Relaxed structures from a DFT study of a neutral C atom on Si's site in clean Si(001)-2×1, with its top layer of P

They can include metastable forms and reference structures, such as a clean host or a free molecule. Learned potentials proposed many of the starting structures, and made any amorphous part.

A slab (CH32P16Si207), relaxed in r2SCAN+rVV10 with the first 64 atoms held:
256
Lattice="15.3748 0 0 0 15.3748 0 0 0 32.5" pbc="T T F"
H 1.133 1.922 6
H 2.711 1.922 6
H 4.977 1.922 6
H 6.554 1.922 6
H 8.82 1.922 6
H 10.398 1.922 6
H 12.664 1.922 6
H 14.242 1.922 6
H 1.133 5.766 6
H 2.711 5.766 6
H 4.977 5.766 6
H 6.554 5.766 6
H 8.82 5.766 6
H 10.398 5.766 6
H 12.664 5.766 6
H 14.242 5.766 6
H 1.133 9.609 6
H 2.711 9.609 6
H 4.977 9.609 6
H 6.554 9.609 6
H 8.82 9.609 6
H 10.398 9.609 6
H 12.664 9.609 6
H 14.242 9.609 6
H 1.133 13.453 6
H 2.711 13.453 6
H 4.977 13.453 6
H 6.554 13.453 6
H 8.82 13.453 6
H 10.398 13.453 6
H 12.664 13.453 6
H 14.242 13.453 6
Si 0 1.922 6.968
Si 3.844 1.922 6.968
Si 7.687 1.922 6.968
Si 11.531 1.922 6.968
Si 0 5.766 6.968
Si 3.844 5.766 6.968
Si 7.687 5.766 6.968
Si 11.531 5.766 6.968
Si 0 9.609 6.968
Si 3.844 9.609 6.968
Si 7.687 9.609 6.968
Si 11.531 9.609 6.968
Si 0 13.453 6.968
Si 3.844 13.453 6.968
Si 7.687 13.453 6.968
Si 11.531 13.453 6.968
Si 0 0 8.327
Si 3.844 0 8.327
Si 7.687 0 8.327
Si 11.531 0 8.327
Si 0 3.844 8.327
Si 3.844 3.844 8.327
Si 7.687 3.844 8.327
Si 11.531 3.844 8.327
Si 0 7.687 8.327
Si 3.844 7.687 8.327
Si 7.687 7.687 8.327
Si 11.531 7.687 8.327
Si 0 11.531 8.327
Si 3.844 11.531 8.327
Si 7.687 11.531 8.327
Si 11.531 11.531 8.327
Si 1.922 0 9.673
Si 5.768 0 9.685
Si 9.607 0 9.674
Si 13.453 0 9.684
Si 1.922 3.844 9.672
Si 13.453 3.843 9.682
Si 5.784 3.873 9.71
Si 9.591 3.875 9.7
Si 1.922 7.687 9.67
Si 5.763 7.687 9.684
Si 9.612 7.687 9.673
Si 13.453 7.687 9.68
Si 1.922 11.531 9.672
Si 5.784 11.502 9.71
Si 9.591 11.5 9.7
Si 13.453 11.532 9.682
Si 1.924 1.923 11.021
Si 5.769 1.931 11.038
Si 9.606 1.931 11.017
Si 13.451 1.923 11.041
Si 1.924 5.767 11.018
Si 13.452 5.766 11.036
Si 1.924 9.608 11.018
Si 13.452 9.609 11.036
Si 5.769 13.444 11.038
Si 9.606 13.444 11.017
Si 1.924 13.452 11.021
Si 13.451 13.452 11.041
Si 5.81 5.813 11.098
Si 9.564 5.814 11.08
Si 5.81 9.562 11.098
Si 9.564 9.56 11.08
Si 0.012 1.922 12.383
Si 3.836 1.925 12.382
Si 11.516 1.925 12.382
Si 7.699 1.968 12.381
Si 0.012 5.765 12.378
Si 3.838 5.772 12.375
Si 11.516 5.77 12.373
Si 0.012 9.609 12.378
Si 3.838 9.603 12.375
Si 11.516 9.604 12.373
Si 3.836 13.45 12.382
Si 7.699 13.407 12.381
Si 11.516 13.45 12.382
Si 0.012 13.453 12.383
Si 7.698 6.037 12.563
Si 7.699 9.338 12.563
Si 0.018 0 13.736
Si 3.828 0 13.733
Si 7.706 0 13.723
Si 11.51 0 13.733
Si 0.018 3.845 13.734
Si 3.834 3.85 13.733
Si 7.705 3.936 13.731
Si 11.505 3.85 13.733
Si 0.018 7.687 13.73
Si 3.927 7.687 13.726
C 7.699 7.687 13.717
Si 11.425 7.687 13.721
Si 7.704 11.439 13.731
Si 0.018 11.53 13.734
Si 3.833 11.525 13.733
Si 11.505 11.525 13.733
Si 6.047 7.687 14.852
Si 9.33 7.687 14.906
Si 5.771 0 15.045
Si 13.451 0 15.049
Si 13.448 3.846 15.046
Si 13.409 7.687 15.035
Si 13.448 11.529 15.046
Si 1.924 0 15.124
Si 9.603 0 15.12
Si 1.926 3.846 15.121
Si 5.775 3.846 15.05
Si 9.598 3.845 15.123
Si 1.97 7.687 15.107
Si 1.926 11.529 15.121
Si 5.775 11.529 15.05
Si 9.598 11.529 15.123
Si 5.822 5.815 16.311
Si 5.822 9.56 16.311
Si 5.772 1.921 16.385
Si 13.45 1.924 16.386
Si 9.547 5.817 16.408
Si 13.445 5.773 16.378
Si 9.547 9.558 16.408
Si 13.445 9.602 16.378
Si 5.771 13.454 16.385
Si 13.45 13.451 16.386
Si 1.925 1.924 16.491
Si 9.603 1.922 16.49
Si 1.929 5.774 16.482
Si 1.929 9.601 16.482
Si 1.925 13.451 16.491
Si 9.603 13.453 16.49
Si 3.936 5.801 17.736
Si 11.543 5.801 17.734
Si 3.936 9.574 17.737
Si 11.543 9.574 17.734
Si 3.905 1.923 17.789
Si 7.632 1.921 17.798
Si 11.58 1.924 17.788
Si 15.32 1.924 17.79
Si 7.63 5.764 17.786
Si 15.319 5.774 17.78
Si 7.63 9.611 17.786
Si 15.319 9.601 17.78
Si 3.905 13.452 17.789
Si 7.632 13.454 17.798
Si 11.58 13.45 17.788
Si 15.32 13.451 17.79
Si 3.927 0 19.147
Si 11.606 0 19.145
Si 15.296 0 19.145
Si 7.607 3.846 19.147
Si 3.947 3.869 19.111
Si 11.585 3.871 19.109
Si 15.298 3.852 19.137
Si 3.933 7.687 19.136
Si 7.607 7.687 19.143
Si 11.598 7.687 19.133
Si 15.296 7.687 19.145
Si 3.947 11.505 19.111
Si 7.607 11.528 19.147
Si 11.585 11.504 19.109
Si 15.297 11.523 19.137
Si 7.607 0 19.155
Si 1.924 0 20.335
Si 9.609 0 20.345
Si 9.607 3.849 20.339
Si 1.938 3.86 20.311
Si 1.929 7.687 20.329
Si 9.605 7.687 20.34
Si 1.938 11.515 20.311
Si 9.606 11.526 20.339
Si 13.438 3.86 20.63
Si 13.446 7.687 20.647
Si 13.438 11.515 20.63
Si 5.765 0 20.666
Si 13.449 0 20.653
Si 5.765 3.85 20.657
Si 5.768 7.687 20.66
Si 5.765 11.525 20.657
Si 1.934 1.935 21.6
Si 9.61 1.926 21.623
Si 1.928 5.768 21.614
Si 9.607 5.768 21.626
Si 1.928 9.607 21.614
Si 9.607 9.607 21.626
Si 1.933 13.44 21.6
Si 9.61 13.449 21.623
Si 5.764 1.926 22.078
Si 13.444 1.934 22.054
Si 5.766 5.767 22.081
Si 13.447 5.768 22.067
Si 5.766 9.607 22.081
Si 13.447 9.607 22.067
Si 5.764 13.448 22.078
Si 13.444 13.441 22.055
Si 0.219 1.935 23.156
Si 3.62 1.926 23.183
Si 7.909 1.926 23.189
Si 11.312 1.927 23.186
Si 0.219 5.767 23.173
Si 3.622 5.766 23.189
Si 7.908 5.767 23.195
Si 11.31 5.766 23.189
Si 0.219 9.608 23.173
Si 3.622 9.608 23.189
Si 7.908 9.608 23.195
Si 11.31 9.608 23.189
Si 0.219 13.44 23.156
Si 3.62 13.448 23.183
Si 7.909 13.449 23.189
Si 11.312 13.448 23.186
P 0.759 0 24.421
P 3.055 0 24.445
P 0.766 3.845 24.448
P 0.766 11.53 24.448
P 8.463 0 24.458
P 10.761 0 24.457
P 3.064 3.845 24.459
P 8.463 3.845 24.466
P 10.761 3.845 24.464
P 0.765 7.687 24.451
P 3.063 7.687 24.461
P 8.461 7.687 24.468
P 10.76 7.687 24.466
P 3.064 11.53 24.459
P 8.463 11.53 24.466
P 10.761 11.529 24.464
